Relaxed structures: amorphous Si66Zn34 oxide

A learned potential made each cell by melting and quenching, and DFT then relaxed it at 0 K.

A cell of the glass, with its volume free (O63Si25Zn13), relaxed in r2SCAN+rVV10:
101
Lattice="11.4517 0 0 0 11.4517 0 0 0 11.4517" pbc="T T T"
Si 8.591 8.87 0.043
O 8.01 0.588 0.437
O 9.169 7.452 0.493
O 5.898 7.933 0.489
Si 5.393 6.447 0.733
O 6.592 5.377 0.762
Zn 4.71 11.442 0.763
O 7.347 2.955 1.143
O 7.919 9.59 1.332
O 2.943 0.08 1.481
Zn 1.731 1.507 1.699
O 2.297 3.269 1.779
O 4.894 3.662 1.843
Si 6.435 4.116 1.776
Si 7.714 11.133 1.779
Zn 9.836 6.836 2.046
O 4.724 6.534 2.164
O 6.15 11.419 2.17
Si 3.523 3.589 2.727
O 0.162 1.093 2.789
O 2.417 7.528 2.887
Zn 2.398 10.627 3.042
O 8.784 11.404 2.972
O 6.795 4.729 3.249
O 9.353 5.292 3.183
Si 3.671 6.602 3.33
O 11.318 6.969 3.285
O 0.774 9.588 3.267
Zn 5.238 1.113 3.493
O 3.287 5.029 3.585
Si 1.05 8.026 3.651
Zn 10.585 10.832 3.73
O 3.847 2.584 3.98
Zn 8.466 1.492 4.113
O 6.751 2.134 4.085
Zn 11.102 5.115 4.084
Si 8.02 5.322 4.09
O 3.996 11.015 4.081
Si 0.107 1.944 4.19
O 0.647 3.492 4.256
O 4.408 7.285 4.59
O 7.782 6.811 4.706
O 10.096 1.924 4.837
O 1.144 0.977 5.074
O 1.388 7.911 5.228
O 8.119 4.331 5.429
Zn 6.28 3.17 5.516
Zn 3.279 3.907 5.492
O 10.144 10.379 5.519
Si 4.383 10.981 5.633
O 5.812 0.29 5.843
O 1.959 5.411 5.994
Si 4.656 7.88 6.067
O 10.555 4.968 6.155
O 4.612 9.491 6.199
Si 7.663 7.323 6.274
Zn 0.67 3.956 6.359
O 4.994 4.214 6.403
Si 1.9 6.947 6.422
O 3.294 0.326 6.518
Si 1.913 1.186 6.477
O 8.355 8.724 6.512
O 6.077 7.377 6.622
O 2.104 2.778 6.68
Si 9.067 4.799 6.734
Si 9.238 10.078 6.775
O 3.368 7.452 6.93
O 8.082 11.203 7.103
O 8.409 6.206 7.19
Si 6.647 0.436 7.252
O 6.97 2.062 7.396
O 1.078 0.568 7.715
O 0.942 7.287 7.679
O 8.944 3.701 7.918
Si 4.93 4.241 8.061
O 10.057 9.924 8.194
O 5.649 0.008 8.436
Si 7.565 3.102 8.548
O 4.226 5.634 8.481
O 4.149 3.007 8.634
O 6.489 4.302 8.591
O 2.146 9.63 8.571
Si 1.432 8.157 8.946
Zn 4.216 10.238 9.008
Si 1.636 11.208 8.993
O 5.043 8.031 9.398
Zn 4.578 1.482 9.534
O 2.997 0.301 9.628
Si 4.028 6.729 9.616
Si 10.702 9.853 9.672
O 2.533 7.315 9.754
O 0.123 8.474 9.808
O 0.338 11.046 9.934
O 7.777 2.394 9.971
O 7.502 8.849 10.243
Si 5.929 8.796 10.591
O 5.085 10.138 10.796
O 9.715 9.882 10.916
O 4.346 6.039 11.037
O 5.574 1.51 11.181
Si 7.143 1.855 11.39

A cell of the glass, with its volume free (O63Si25Zn13), relaxed in r2SCAN+rVV10:
101
Lattice="11.0684 0 0 0 11.0684 0 0 0 11.0684" pbc="T T T"
Si 9.307 7.581 0.153
O 10.386 6.359 0.297
O 10.048 8.971 0.526
O 2.569 7.303 0.608
Zn 6.863 0.298 0.656
O 4.144 5.157 0.943
O 10.412 0.625 0.952
O 3.117 0.419 1.226
O 8.05 7.333 1.163
O 5.448 10.057 1.237
O 10.343 3.8 1.257
O 7.151 4.692 1.338
Zn 5.41 3.784 1.473
Si 3.074 6.223 1.624
O 6.225 1.973 1.684
Si 7.747 5.993 2.046
Si 4.174 10.611 2.061
O 7.922 10.628 2.15
O 1.878 5.28 2.219
Zn 9.485 0.357 2.651
O 9.184 5.627 2.745
O 3.309 9.426 2.747
Si 9.883 4.174 2.798
O 3.843 6.85 2.931
Zn 6.682 9.492 2.865
Si 5.635 1.802 3.178
O 4.412 2.942 3.156
O 6.748 6.471 3.22
O 4.857 0.387 3.328
O 8.837 3.082 3.36
Si 3.963 8.275 3.649
O 2.044 1.798 3.808
O 0.082 4.239 3.784
Si 1.478 5.048 3.761
O 10.526 0.919 4.083
O 5.46 8.754 4.114
Si 3.257 2.767 4.345
O 6.666 2.176 4.363
O 1.388 6.446 4.548
Si 0.951 0.944 4.64
O 2.602 4.22 4.553
Si 7.94 3.143 4.75
Si 6.872 6.173 4.806
O 7.542 4.704 5.037
O 1.544 10.517 5.053
O 3.263 8.216 5.152
O 8.802 9.981 5.199
O 5.374 6.128 5.398
O 7.65 7.471 5.414
O 4.014 2.258 5.63
Zn 9.146 0.692 5.704
Si 2.179 7.114 5.777
O 8.714 2.492 5.986
Zn 5.059 8.805 6.096
Si 8.128 8.862 6.109
O 0.898 1.376 6.275
O 1.037 7.85 6.6
Si 1.599 10.981 6.639
O 3.112 6.131 6.669
O 6.735 9.677 6.714
Si 4.743 6.12 6.921
Zn 4.446 3.288 7.098
O 3.132 11.001 7.144
O 8.982 8.407 7.379
O 5.229 7.546 7.548
O 5.243 4.826 7.701
O 0.722 10.142 7.696
O 9.641 5.796 7.788
O 8.065 0.466 7.933
O 5.44 0.587 7.995
Si 1.103 8.583 8.059
Si 6.698 10.641 8.088
Si 3.858 0.75 8.356
O 3.429 2.305 8.423
Zn 9.742 4.034 8.407
Si 9.569 7.271 8.378
O 2.558 8.432 8.656
O 10.996 7.879 8.921
O 9.896 2.185 9.002
Si 8.862 0.973 9.28
Zn 6.13 7.973 9.347
O 6.658 9.749 9.404
Zn 2.265 3.44 9.636
O 3.211 5.093 9.6
O 8.626 7.475 9.734
O 9.735 10.746 9.732
O 3.492 0.048 9.764
Zn 2.89 7.105 9.866
O 0.385 4.174 10.022
O 8.899 4.468 10.224
O 5.263 6.604 10.187
O 7.763 1.452 10.404
O 5.517 3.775 10.408
Si 4.658 5.139 10.352
O 1.712 1.848 10.622
Zn 7.389 3.428 10.738
O 1.156 10.33 10.78
Si 2.351 0.377 10.867
Zn 10.907 2.207 10.868
Si 10.3 4.798 10.969
Si 10.617 10.389 11.049

A cell of the glass, with its volume free (O63Si25Zn13), relaxed in r2SCAN+rVV10:
101
Lattice="11.1834 0 0 0 11.1834 0 0 0 11.1834" pbc="T T T"
O 4.114 4.547 0.019
O 7.294 0.887 0.128
O 7.505 9.444 0.152
O 6.82 4.301 0.265
Zn 9.811 1.435 0.507
Zn 10.994 4.238 0.51
Si 7.229 5.816 0.676
O 5.095 2.301 0.795
O 2.153 9.087 0.796
O 10.644 9.36 0.788
O 2.516 2.365 1.257
O 5.996 6.577 1.32
Zn 6.353 8.417 1.323
Si 0.811 9.803 1.438
O 0.94 0.247 1.46
O 11.092 2.65 1.47
O 8.594 5.844 1.621
Zn 8.954 9.586 1.552
Si 7.506 0.975 1.801
O 4.733 9.373 1.766
O 9.047 0.379 1.875
Si 3.974 2.138 1.949
Si 1.189 1.77 1.974
O 4.027 0.609 2.478
O 7.382 2.4 2.47
Zn 3.177 8.511 2.499
O 6.579 11.036 2.511
O 7.977 8.294 2.643
Si 5.058 10.591 2.829
Si 8.695 6.859 2.905
O 0.983 9.186 2.975
O 4.273 3.145 3.159
O 10.288 7.188 3.18
O 1.45 1.876 3.545
Zn 6.245 2.909 3.863
Si 11.134 8.359 3.943
O 3.427 7.46 4.007
Zn 3.95 4.742 4.13
O 8.03 6.031 4.108
O 4.848 10.039 4.307
O 5.792 4.691 4.564
O 10.075 9.406 4.594
O 2.316 5.344 4.881
O 0.919 7.609 4.994
Si 1.666 1.4 5.096
Si 2.411 6.974 5.136
Zn 5.93 8.794 5.123
Si 6.849 5.75 5.199
O 3.227 1.031 5.316
O 5.946 1.516 5.251
O 9.25 2.804 5.443
O 0.624 0.234 5.454
O 7.554 10.063 5.524
O 6.121 7.069 5.706
Si 8.969 9.342 5.782
Zn 10.509 1.507 5.936
O 1.138 2.652 6.02
Zn 1.04 4.489 6.025
Si 4.611 1.191 6.105
O 10.186 5.372 6.095
O 8.818 7.741 6.057
O 7.659 4.83 6.331
Zn 7.281 0.626 6.414
Si 9.09 4.094 6.361
O 2.829 7.15 6.725
Si 9.747 6.759 6.916
O 5.053 11.058 7.032
O 9.489 10.064 7.14
O 4.398 2.42 7.167
O 10.977 7.689 7.419
O 1.168 5.385 7.771
O 7.9 1.645 7.904
O 9.684 3.622 7.877
O 10.437 1.102 8.056
Si 2.289 6.531 8.119
O 8.973 6.244 8.23
Si 10.058 10.745 8.469
Si 9.236 2.175 8.599
Si 4.872 10.725 8.647
Si 4.25 2.391 8.769
Si 0.124 8.274 8.896
O 0.178 9.892 8.943
Zn 0.039 4.486 9.031
O 4.042 9.403 8.96
O 3.346 5.835 9.118
O 1.653 7.729 9.126
O 2.927 3.211 9.212
O 6.392 10.63 9.204
O 4.112 0.848 9.263
O 5.516 3.098 9.504
O 8.981 10.814 9.672
Si 9.188 6.444 9.828
O 10.194 7.728 9.917
O 9.633 2.428 10.131
Si 2.919 4.579 10.108
Zn 2.925 9.074 10.321
O 9.993 5.161 10.385
Si 7.485 10.731 10.382
O 7.756 6.599 10.508
O 1.39 4.709 10.616
Si 5.443 3.581 11.056

A cell of the glass, with its volume free (O63Si25Zn13), relaxed in r2SCAN+rVV10:
101
Lattice="11.3945 0 0 0 11.3945 0 0 0 11.3945" pbc="T T T"
O 5.299 7.212 0.149
O 5.215 0.89 0.172
O 6.584 4.864 0.455
O 10.994 2.264 0.696
Si 8.748 7.376 0.693
O 8.973 8.997 0.696
Si 10.302 9.939 0.694
Zn 6.892 0.556 0.798
O 1.447 6.667 1.045
O 0.127 8.94 1.096
O 2.986 11.084 1.073
Si 6.045 6.217 1.152
O 10.118 6.729 1.351
Zn 8.111 4.083 1.588
O 7.427 7.074 1.605
Si 0.175 7.414 1.661
O 10.395 11.159 1.745
Si 10.517 1.381 1.953
O 9.03 1.952 2.367
O 5.078 5.813 2.358
Si 3.302 10.858 2.613
O 6.873 0.518 2.793
O 4.446 9.701 2.856
O 0.159 1.463 3.204
O 7.877 4.911 3.226
O 3.866 0.849 3.275
O 0.327 7.373 3.275
O 2.017 10.213 3.376
Zn 6.145 10.13 3.526
Si 8.056 1.316 3.56
O 7.791 9.3 3.829
Si 4.774 6.218 3.907
O 3.27 6.878 3.979
Zn 7.691 7.07 4.026
Zn 0.412 11.033 4.001
Zn 3.217 8.748 4.131
Zn 0.063 3.07 4.238
O 10.425 9.509 4.262
O 8.971 0.257 4.393
O 5.865 7.287 4.356
O 7.659 2.579 4.462
Si 8.373 4.083 4.547
O 9.939 3.97 4.604
Si 10.782 7.895 4.564
Zn 1.597 6.327 4.664
O 9.432 7.128 4.718
Si 8.897 10.055 4.706
O 1.403 4.47 4.797
O 4.688 4.867 4.794
Si 4.184 0.997 4.85
O 4.966 2.323 5.246
O 5.04 11.05 5.326
O 2.768 0.917 5.582
O 0.592 7.774 5.654
O 7.762 4.892 5.804
Si 4.645 3.754 5.948
O 3.143 9.246 5.987
O 0.509 11.121 5.974
O 0.777 2.444 6.14
Si 1.595 3.905 6.314
O 8.683 9.857 6.269
Si 1.412 0.975 6.443
Si 4.467 10.009 6.512
O 3.166 3.635 6.612
Zn 1.154 9.309 6.696
O 5.726 9.059 6.784
O 5.683 4.075 7.13
Si 7.004 5.042 7.221
O 6.469 6.577 7.305
O 0.945 4.777 7.455
Si 8.986 9.539 7.823
O 4.055 10.884 7.806
Si 6.314 8.049 7.909
O 1.788 0.93 8.005
O 10.434 8.874 7.974
O 7.754 8.626 8.385
O 7.924 4.67 8.468
O 1.76 9.761 8.535
O 8.91 10.973 8.616
Si 2.669 11.104 8.637
O 5.213 8.009 9.096
Zn 1.372 4.477 9.203
Zn 0.242 8.985 9.444
O 10.068 1.679 9.737
Si 9.418 0.208 9.995
O 3.077 0.225 10.075
O 11.032 4.158 10.13
Zn 10.345 5.957 10.059
O 0.498 7.148 10.07
Zn 7.558 4.809 10.236
O 2.476 5.292 10.406
Si 4.556 8.228 10.55
O 8.668 6.643 10.644
O 2.963 7.914 10.597
O 10.613 10.489 10.562
Si 10.213 2.92 10.79
Si 1.911 6.703 10.852
O 4.768 9.76 10.993
O 8.446 0.255 11.248
O 8.805 3.542 11.308
Si 4.085 11.223 11.27

A cell of the glass, with its volume free (O62Si25Zn12), relaxed in r2SCAN+rVV10:
99
Lattice="10.908 0 0 0 10.908 0 0 0 10.908" pbc="T T T"
O 6.612 6.087 0.039
O 8.511 3.512 0.065
O 10.619 8.217 0.12
O 3.743 0.273 0.456
O 7.99 10.737 0.471
Si 2.447 10.248 0.639
O 9.388 6.043 0.679
O 10.297 1.961 0.95
O 5.437 3.889 1.058
O 7.71 8.252 1.244
O 1.216 0.176 1.299
Si 6.856 6.878 1.434
Si 9.082 2.898 1.452
O 1.855 2.807 1.683
O 2.761 9.038 1.663
Si 0.757 1.68 1.787
Si 7.951 9.778 1.764
Zn 3.467 3.764 1.931
O 5.458 7.251 2.087
Zn 10.573 8.393 2.064
Si 9.261 5.684 2.241
O 7.983 2.226 2.443
O 9.693 4.128 2.391
O 7.653 5.88 2.471
O 9.428 9.904 2.463
Zn 6.239 3.174 2.64
O 3.624 5.448 2.758
O 6.815 10.125 2.894
O 10.081 6.768 3.081
O 4.446 2.48 3.198
O 0.154 1.535 3.339
Si 4.576 6.581 3.28
Si 2.592 8.783 3.259
O 1.109 8.098 3.391
O 3.797 7.912 3.847
Zn 9.742 0.141 4.01
O 2.684 10.214 4.052
O 0.807 5.25 4.229
Zn 0.459 3.459 4.28
O 6.978 3.916 4.363
O 5.614 6.242 4.512
Si 0.54 6.793 4.46
Si 7.185 10.002 4.497
Zn 8.207 2.438 4.556
Si 3.757 2.635 4.64
O 8.14 8.695 4.616
Zn 1.459 0.647 4.684
O 2.152 2.43 4.797
O 7.965 0.48 4.867
Zn 4.306 10.631 4.897
Si 6.732 5.278 5.204
O 4.028 4.09 5.272
O 5.843 9.692 5.389
O 8.025 6.187 5.541
O 1.848 7.155 5.472
O 10.323 7.422 5.494
O 10.788 0.06 5.64
O 4.402 1.482 5.638
O 9.707 3.199 5.552
Si 8.756 7.634 5.697
Si 4.496 4.697 6.667
O 6.099 4.805 6.66
Si 2.627 7.188 6.827
Zn 5.296 8.392 6.768
O 3.888 6.156 6.905
Si 10.077 3.351 7.131
O 8.492 8.36 7.111
O 3.368 8.634 7.068
Si 0.225 0.43 7.195
O 1.886 0.416 7.189
Zn 3.409 1.637 7.297
O 0.275 4.552 7.295
O 10.743 1.958 7.604
O 3.848 3.624 7.783
O 1.67 6.771 8.067
O 8.873 3.725 8.179
O 6.199 7.726 8.207
O 10.517 10.298 8.228
Zn 2.777 9.941 8.339
Si 0.866 5.438 8.513
Si 7.619 8.401 8.478
O 4.126 0.437 8.66
O 7.363 9.954 8.965
O 8.145 1.54 9.279
Si 3.396 3.959 9.358
O 1.869 4.45 9.357
O 10.586 6.001 9.406
Si 8.042 3.154 9.452
O 6.56 3.831 9.465
O 8.538 7.635 9.568
Zn 0.079 9.566 9.791
O 4.363 5.097 9.938
Si 7.359 0.305 9.966
Si 4.384 1.078 10.122
O 3.656 2.551 10.109
O 2.004 9.707 10.086
O 5.959 1.014 10.379
Si 9.76 6.983 10.364
Si 5.808 4.716 10.629
